Relaxed point defects in CoB (Pnma)

Each is one defect in a periodic cell, named by the atoms that it adds and removes. Nearby atoms may have rearranged, and its site needn't be the most stable one. Unless it was free, the lattice is the bulk crystal's, which may come from another functional.

P in place of one B atom (B47Co48P), relaxed in r2SCAN:
96
Lattice="-5.1139 0 7.7629 5.1139 0 7.7629 5.1139 9.1335 0" pbc="T T T"
Co 3.452 6.837 1.446
B 4.925 8.271 1.387
Co 1.685 2.326 2.422
Co 1.651 5.324 2.435
B 5.284 6.824 2.422
P 0.182 0.763 2.481
Co -0.932 2.341 3.417
B 2.742 3.82 3.404
Co 4.21 5.33 3.391
B 2.703 6.837 3.401
Co 4.182 8.318 3.416
Co 0.955 0.763 4.424
B 2.421 2.297 4.376
Co 0.918 3.805 4.378
B 2.392 5.328 4.372
Co 6.031 6.853 4.379
B 2.372 8.369 4.378
B 7.534 8.362 4.376
Co -1.637 0.763 5.33
Co 3.467 0.763 5.328
Co 3.469 3.81 5.331
B -0.164 5.328 5.338
B 4.95 5.331 5.338
Co 3.465 6.846 5.334
B -0.165 2.298 5.357
B 4.949 8.36 5.357
B 0.166 0.763 6.332
Co 1.657 2.289 6.323
B 0.171 3.812 6.311
B 5.283 3.812 6.305
Co 1.652 5.326 6.315
Co 6.766 5.333 6.315
B 0.169 6.846 6.305
B 5.285 6.847 6.311
Co 1.651 8.375 6.314
Co 6.771 8.37 6.322
B -2.369 0.763 7.27
B 2.713 0.763 7.266
Co -0.9 2.286 7.273
Co 4.198 2.287 7.267
B -2.383 3.811 7.273
B 2.719 3.812 7.276
Co -0.906 5.329 7.267
Co 4.208 5.329 7.267
B 2.731 6.847 7.273
B 7.833 6.847 7.276
Co 4.214 8.373 7.273
Co 9.312 8.372 7.267
Co -4.186 0.763 8.226
B -2.706 2.293 8.235
Co 6.03 3.827 8.239
B 2.394 5.33 8.244
B 7.508 5.328 8.244
Co 0.916 6.831 8.239
B 2.408 8.365 8.235
Co 0.91 0.763 8.263
B 2.38 2.292 8.25
Co 0.909 3.809 8.259
Co 6.023 6.85 8.259
B 7.494 8.366 8.25
B 4.925 2.388 9.15
Co -1.643 0.763 9.211
Co 3.413 0.763 9.205
B -0.162 2.287 9.219
Co -1.637 3.814 9.207
Co 3.452 3.822 9.209
B -0.165 5.319 9.216
B 4.949 5.339 9.216
Co 3.477 6.845 9.207
B 4.952 8.372 9.219
B 0.169 0.763 10.192
Co 1.646 2.288 10.204
B 0.171 3.809 10.191
B 5.284 3.835 10.185
Co 1.651 5.334 10.198
B 5.285 6.85 10.191
Co 1.685 8.333 10.185
Co 6.76 8.37 10.204
B -2.342 0.763 11.159
B 2.695 0.763 11.178
Co -0.897 2.289 11.15
B 2.703 3.821 11.163
Co 4.21 5.328 11.154
B 2.742 6.838 11.166
Co 4.217 8.369 11.15
Co 0.898 0.763 12.142
B 2.372 2.289 12.141
Co 0.904 3.811 12.142
B 2.392 5.331 12.135
Co 6.018 6.847 12.142
B -0.163 2.289 13.1
Co 3.465 3.812 13.097
Co 3.469 6.848 13.094
B 4.951 8.37 13.1
B 0.162 0.763 14.065
Co 1.651 2.284 14.077
